Relaxed surfaces of Pd3Se2 (R32)

Miller indices refer to the conventional cell with roughly a = 6.5 Å, c = 7.9 Å. A slab's termination, or an adsorbate's site, needn't be the most stable one. Unless it was free, the lattice is the bulk crystal's, which may come from another functional.

A (10-11) slab with O2H added as an adsorbate (HO2Pd12Se8), relaxed in RPBE with the first 10 atoms held:
23
Lattice="4.6356 4.644 0 -4.6525 4.644 0 0 0 21.2586" pbc="T T F"
Se -1.122 3.534 5.89
Se 3.522 3.534 5.89
Pd -0.132 1.225 6.033
Pd -0.141 5.869 6.033
Pd -3.458 3.493 7.028
Pd 1.186 3.493 7.028
Se -3.448 5.779 8.198
Se 1.196 5.779 8.198
Pd -1.157 4.554 8.277
Pd 3.487 4.554 8.277
Pd 0.138 1.146 10.467
Se -1.129 3.401 10.53
Pd -0.014 5.71 10.543
Se 3.498 3.509 10.643
Pd 1.078 8.024 11.728
Pd 1.253 3.426 11.767
Pd 3.412 5.126 12.796
Se -3.364 5.68 12.771
Pd -1.189 4.355 12.872
Se 0.957 5.713 12.865
O -1.082 2.34 14.034
O -1.564 2.272 15.41
H -0.715 2.224 15.895

A (10-11) slab with O2H added as an adsorbate (HO2Pd12Se8), relaxed in RPBE with the first 10 atoms held:
23
Lattice="4.6356 4.644 0 -4.6525 4.644 0 0 0 21.2586" pbc="T T F"
Se -1.122 3.534 5.89
Se 3.522 3.534 5.89
Pd -0.132 1.225 6.033
Pd -0.141 5.869 6.033
Pd -3.458 3.493 7.028
Pd 1.186 3.493 7.028
Se -3.448 5.779 8.198
Se 1.196 5.779 8.198
Pd -1.157 4.554 8.277
Pd 3.487 4.554 8.277
Pd 0.062 1.078 10.523
Se -1.133 3.385 10.541
Pd 0.05 5.757 10.469
Se -1.18 8.106 10.588
Pd 1.146 3.411 11.736
Pd 1.164 8.018 11.711
Pd -1.213 4.675 12.725
Se -3.484 5.71 12.821
Se 1.089 5.711 12.824
Pd 3.46 4.623 12.898
O 3.521 4.468 14.937
O 2.271 4.419 15.623
H 2.131 3.454 15.725
